Relaxed crystal structures

Mg5(BO3)3F (Pnma), relaxed in r2SCAN:
{"group": "Pnma", "cell": {"a": 10.046, "b": 14.822, "c": 4.528}, "sites": [["Mg", "4c", 0.0808, 0.25, 0.0027], ["Mg", "8d", 0.1312, 0.0571, 0.4996], ["Mg", "8d", 0.1515, 0.6487, 0.4891], ["B", "4c", 0.2223, 0.25, 0.4538], ["B", "8d", 0.0743, 0.576, 0.0354], ["O", "4c", 0.2537, 0.25, 0.7486], ["O", "8d", 0.0079, 0.1352, 0.8112], ["O", "8d", 0.0542, 0.5546, 0.7431], ["O", "8d", 0.1845, 0.5455, 0.194], ["O", "8d", 0.2007, 0.171, 0.2975], ["F", "4c", 0.4427, 0.25, 0.1849]]}

Be3SiB2 (I-42d), relaxed in r2SCAN:
{"group": "I-42d", "cell": {"a": 4.694, "c": 9.343}, "sites": [["Si", "4a", 0, 0, 0], ["Be", "4b", 0, 0, 0.5], ["Be", "8c", 0, 0, 0.2577], ["B", "8d", 0.2434, 0.25, 0.125]]}

Be3SiB2 (Ia-3), relaxed in r2SCAN:
{"group": "Ia-3", "cell": {"a": 9.361}, "sites": [["Be", "48e", 0.1317, 0.38, 0.124], ["Si", "16c", 0.1237, 0.1237, 0.1237], ["B", "8a", 0, 0, 0], ["B", "24d", 0.245, 0, 0.25]]}

Be7B2C3 (R3m), relaxed in r2SCAN:
{"group": "R3m", "cell": {"a": 3.043, "c": 30.251}, "sites": [["B", "3a", 0, 0, 0], ["B", "3a", 0, 0, 0.6841], ["C", "3a", 0, 0, 0.2464], ["C", "3a", 0, 0, 0.497], ["C", "3a", 0, 0, 0.7477], ["Be", "3a", 0, 0, 0.061], ["Be", "3a", 0, 0, 0.1846], ["Be", "3a", 0, 0, 0.3091], ["Be", "3a", 0, 0, 0.4351], ["Be", "3a", 0, 0, 0.5594], ["Be", "3a", 0, 0, 0.8102], ["Be", "3a", 0, 0, 0.9336]]}

Be7B2C3 (R3m), relaxed in r2SCAN:
{"group": "R3m", "cell": {"a": 6.135, "c": 7.471}, "sites": [["Be", "3a", 0, 0, 0], ["Be", "9b", 0.1657, 0.8343, 0.3386], ["Be", "9b", 0.1671, 0.8329, 0.8382], ["B", "3a", 0, 0, 0.5104], ["B", "3a", 0, 0, 0.7463], ["C", "9b", 0.1723, 0.8277, 0.0896]]}

Be7SiB2C2 (Fd-3m), relaxed in r2SCAN:
{"group": "Fd-3m", "origin": 2, "cell": {"a": 9.01}, "sites": [["Be", "48f", 0.3661, 0.125, 0.125], ["Be", "8a", 0.125, 0.125, 0.125], ["Si", "8b", 0.375, 0.375, 0.375], ["B", "16d", 0.5, 0.5, 0.5], ["C", "16c", 0, 0, 0]]}

Be3SiB2 (P31), relaxed in r2SCAN:
{"group": "P3_1", "cell": {"a": 6.631, "c": 8.113}, "sites": [["Si", "3a", 0.6616, 0.6687, 0], ["Si", "3a", 0.8296, -0.0021, 0.3323], ["Be", "3a", 0.4967, 0.3348, 0.6711], ["Be", "3a", 0.1728, 0.6689, -0.0025], ["Be", "3a", 0.6457, 0.6426, 0.4989], ["Be", "3a", -0.0016, 0.8144, 0.1671], ["Be", "3a", 0.6594, 0.1731, 0.5064], ["Be", "3a", 0.34, 0.5131, 0.8271], ["B", "3a", 0.6681, 0.6684, 0.2494], ["B", "3a", -0.0012, 0.8352, 0.9148], ["B", "3a", 0.6658, 0.1665, 0.2559], ["B", "3a", 0.3316, 0.4986, 0.5824]]}

Be8SiB4 (R3m), relaxed in r2SCAN:
{"group": "R3m", "cell": {"a": 6.591, "c": 8.218}, "sites": [["Si", "3a", 0, 0, 0.003], ["B", "3a", 0, 0, 0.2434], ["B", "9b", 0.8324, 0.1676, 0.9131], ["Be", "3a", 0, 0, 0.4751], ["Be", "3a", 0, 0, 0.718], ["Be", "9b", 0.826, 0.174, 0.6545], ["Be", "9b", 0.17, 0.83, 0.8348]]}

Be3SiB2 (P42/nmc), relaxed in r2SCAN:
{"group": "P4_2/nmc", "origin": 1, "cell": {"a": 6.614, "c": 9.38}, "sites": [["Be", "8g", 0, 0.2611, 0.1317], ["Be", "8g", 0, 0.2378, 0.3764], ["Be", "8g", 0, 0.2493, 0.6194], ["Si", "8g", 0, 0.2501, 0.8761], ["B", "4c", 0, 0, 0.2491], ["B", "4d", 0, 0.5, 0.2553], ["B", "8f", 0.2496, 0.2496, 0]]}

Be3SiB2 (R-3m), relaxed in r2SCAN:
{"group": "R-3m", "cell": {"a": 3.256, "c": 35.797}, "sites": [["Si", "6c", 0, 0, 0.033], ["B", "6c", 0, 0, 0.3877], ["B", "6c", 0, 0, 0.2034], ["Be", "6c", 0, 0, 0.2571], ["Be", "6c", 0, 0, 0.4459], ["Be", "6c", 0, 0, 0.148]]}
